Relaxed surfaces of InGa2N3 (Cmc21)

Miller indices refer to the conventional cell with roughly a = 10.0 Å, b = 5.8 Å, c = 5.4 Å. A slab's termination, or an adsorbate's site, needn't be the most stable one. Unless it was free, the lattice is the bulk crystal's, which may come from another functional.

A (110) slab with CO added as an adsorbate (1 C, 8 Ga, 4 In, 12 N and 1 O atoms), relaxed in RPBE with the first 12 atoms held:
26
Lattice="5.4411 0 0 0 5.8303 0 0 0 22.7566" pbc="T T F"
N 1.971 5.505 5.906
N 4.915 3.448 5.992
In 2.818 3.574 6.064
Ga 0.146 5.209 6.205
Ga 2.705 0.521 7.516
N 4.7 0.572 7.464
Ga 5.439 2.409 7.574
N 1.992 2.357 7.703
N 2.184 5.275 9.15
N 4.715 3.238 9.283
Ga 2.717 3.359 9.295
In 5.417 5.32 9.28
In 2.708 0.521 11.002
Ga 5.401 2.466 10.997
N 1.964 2.574 10.979
N 4.9 0.557 11.093
Ga 2.788 3.58 12.404
N 4.701 3.472 12.549
N 1.934 5.265 12.779
Ga 5.38 5.349 12.771
N 4.644 0.344 14.313
Ga 2.782 0.217 14.385
In 5.065 2.418 14.64
N 1.947 2.055 14.798
C 2.75 3.057 15.163
O 2.338 4.226 15.492

A (110) slab with CO added as an adsorbate (1 C, 8 Ga, 4 In, 12 N and 1 O atoms), relaxed in RPBE with the first 12 atoms held:
26
Lattice="5.4411 0 0 0 5.8303 0 0 0 22.7566" pbc="T T F"
N 1.971 5.505 5.906
N 4.915 3.448 5.992
In 2.818 3.574 6.064
Ga 0.146 5.209 6.205
Ga 2.705 0.521 7.516
N 4.7 0.572 7.464
Ga 5.439 2.409 7.574
N 1.992 2.357 7.703
N 2.184 5.275 9.15
N 4.715 3.238 9.283
Ga 2.717 3.359 9.295
In 5.417 5.32 9.28
In 2.681 0.516 10.99
Ga 0 2.488 10.987
N 1.992 2.586 10.963
N 4.883 0.58 11.116
N 4.709 3.475 12.535
Ga 0.012 5.274 12.581
Ga 2.722 3.374 12.678
N 1.983 5.242 12.765
N 2.185 2.353 14.234
Ga 2.596 0.521 14.266
N 4.661 0.3 14.528
In 0.058 2.754 14.561
C 0.024 5.245 15.162
O 1.179 5.515 15.633

A (110) slab with CO added as an adsorbate (1 C, 8 Ga, 4 In, 12 N and 1 O atoms), relaxed in RPBE with the first 12 atoms held:
26
Lattice="5.4411 0 0 0 5.8303 0 0 0 22.7566" pbc="T T F"
N 1.971 5.505 5.906
N 4.915 3.448 5.992
In 2.818 3.574 6.064
Ga 0.146 5.209 6.205
Ga 2.705 0.521 7.516
N 4.7 0.572 7.464
Ga 5.439 2.409 7.574
N 1.992 2.357 7.703
N 2.184 5.275 9.15
N 4.715 3.238 9.283
Ga 2.717 3.359 9.295
In 5.417 5.32 9.28
In 2.71 0.521 10.969
Ga 5.418 2.482 10.992
N 1.98 2.585 10.99
N 4.901 0.573 11.089
Ga 2.765 3.49 12.545
N 4.712 3.504 12.525
Ga 5.39 5.355 12.74
N 1.942 5.273 12.758
Ga 2.817 0.4 14.178
N 4.669 0.363 14.312
N 2.561 2.418 14.418
In 5.005 2.472 14.564
C 1.672 3.194 15.127
O 1.933 4.278 15.665

A (110) slab with CO added as an adsorbate (1 C, 8 Ga, 4 In, 12 N and 1 O atoms), relaxed in RPBE with the first 12 atoms held:
26
Lattice="5.4411 0 0 0 5.8303 0 0 0 22.7566" pbc="T T F"
N 1.971 5.505 5.906
N 4.915 3.448 5.992
In 2.818 3.574 6.064
Ga 0.146 5.209 6.205
Ga 2.705 0.521 7.516
N 4.7 0.572 7.464
Ga 5.439 2.409 7.574
N 1.992 2.357 7.703
N 2.184 5.275 9.15
N 4.715 3.238 9.283
Ga 2.717 3.359 9.295
In 5.417 5.32 9.28
In 2.697 0.516 10.968
Ga 5.436 2.477 10.968
N 1.995 2.596 10.977
N 4.904 0.559 11.108
N 4.72 3.476 12.555
Ga 2.724 3.427 12.677
Ga 5.427 5.317 12.738
N 1.983 5.265 12.79
Ga 2.873 0.643 14.026
In 0.091 2.294 14.229
N 2.203 2.397 14.274
N 4.698 0.335 14.352
C 4.626 3.672 16.246
O 4.18 4.08 17.211

A (110) slab (8 Ga, 4 In and 12 N atoms), relaxed in RPBE with the first 12 atoms held:
24
Lattice="5.4411 0 0 0 5.8303 0 0 0 22.7566" pbc="T T F"
N 1.971 5.505 5.906
N 4.915 3.448 5.992
In 2.818 3.574 6.064
Ga 0.146 5.209 6.205
Ga 2.705 0.521 7.516
N 4.7 0.572 7.464
Ga 5.439 2.409 7.574
N 1.992 2.357 7.703
N 2.184 5.275 9.15
N 4.715 3.238 9.283
Ga 2.717 3.359 9.295
In 5.417 5.32 9.28
In 2.697 0.512 10.975
Ga 5.438 2.473 10.961
N 1.995 2.593 10.973
N 4.904 0.557 11.105
N 4.715 3.475 12.552
Ga 2.721 3.423 12.681
Ga 5.427 5.311 12.739
N 1.982 5.259 12.792
Ga 2.871 0.624 14.048
In 0.106 2.259 14.19
N 4.696 0.328 14.348
N 2.201 2.386 14.267
